Relaxed crystal structures

GaCrO3 (C2/m), relaxed in r2SCAN:
{"group": "C2/m", "cell": {"a": 12.283, "b": 3.042, "c": 5.8, "beta": 103.42}, "sites": [["Ga", "4i", 0.0902, 0, 0.8017], ["Cr", "4i", 0.3402, 0, 0.6743], ["O", "4i", 0.1648, 0, 0.1142], ["O", "4i", 0.1724, 0, 0.5666], ["O", "4i", 0.4954, 0, 0.2531]]}

GaCrO3 (C2/m), relaxed in HSEsol:
{"group": "C2/m", "cell": {"a": 12.175, "b": 3.018, "c": 5.746, "beta": 103.38}, "sites": [["Ga", "4i", 0.0901, 0, 0.8018], ["Cr", "4i", 0.3402, 0, 0.6737], ["O", "4i", 0.1643, 0, 0.115], ["O", "4i", 0.1726, 0, 0.5662], ["O", "4i", 0.4957, 0, 0.2536]]}

GaCrO3 (R-3), relaxed in HSEsol:
{"group": "R-3", "cell": {"a": 4.928, "c": 13.431}, "sites": [["Ga", "6c", 0, 0, 0.357], ["Cr", "6c", 0, 0, 0.1538], ["O", "18f", 0.3045, 0.0006, 0.2502]]}
